Relaxed surfaces of Hf3SiO8 (I-42m)

Miller indices refer to the conventional cell with roughly a = 4.9 Å, c = 10.3 Å. A slab's termination, or an adsorbate's site, needn't be the most stable one. Unless it was free, the lattice is the bulk crystal's, which may come from another functional.

A (110) slab (18 Hf, 48 O and 6 Si atoms), relaxed in r2SCAN:
72
Lattice="6.9782 0 0 0 10.4054 0 0 0 25.4673" pbc="T T F"
O 1.381 1.484 7.647
O 5.597 1.484 7.647
O 2.121 9.164 7.661
O 4.857 9.164 7.661
Hf 0 0.193 7.954
Si 3.489 9.715 8.363
O 3.489 3.373 8.63
O 0 6.284 8.676
Hf 1.622 7.543 8.995
Hf 5.357 7.543 8.995
O 0 8.783 9.034
O 3.489 0.723 9.164
Hf 1.819 2.572 9.245
Hf 5.16 2.572 9.245
O 0 3.601 9.303
O 3.489 6.288 9.264
O 3.489 8.747 9.733
O 0 0.922 9.859
O 2.067 4.498 10.637
O 4.911 4.498 10.637
Hf 0 5.191 10.714
Si 3.489 5.343 10.663
O 1.318 6.996 10.83
O 5.66 6.996 10.83
O 2.177 1.782 11.111
O 4.802 1.782 11.111
Si 0 0.096 11.292
Hf 3.489 0.103 11.279
O 1.417 9.668 11.351
O 5.562 9.668 11.351
O 0 3.554 12.078
O 3.489 6.15 12.148
O 3.489 8.79 12.487
Hf 1.695 7.875 12.614
Hf 5.284 7.875 12.614
O 0 1.017 12.654
O 0 6.219 12.813
Hf 1.695 2.672 12.854
Hf 5.284 2.672 12.854
O 3.489 3.587 12.98
O 3.489 0.948 13.319
O 0 8.757 13.389
O 1.417 4.465 14.116
O 5.562 4.465 14.116
Si 0 5.299 14.176
Hf 3.489 5.305 14.188
O 2.177 6.984 14.356
O 4.802 6.984 14.356
O 1.318 1.793 14.637
O 5.66 1.793 14.637
Si 3.489 0.141 14.804
O 2.067 9.701 14.831
O 4.911 9.701 14.831
Hf 0 10.394 14.754
O 0 6.125 15.608
O 3.489 3.545 15.734
O 3.489 1.085 16.203
Hf 1.819 7.775 16.222
Hf 5.16 7.775 16.222
O 0 8.803 16.164
O 3.489 5.925 16.303
O 0 3.58 16.434
Hf 1.622 2.341 16.472
Hf 5.357 2.341 16.472
O 0 1.082 16.791
O 3.489 8.575 16.837
Si 3.489 4.512 17.104
Hf 0 5.395 17.513
O 2.121 3.961 17.806
O 4.857 3.961 17.806
O 1.381 6.686 17.821
O 5.597 6.686 17.821
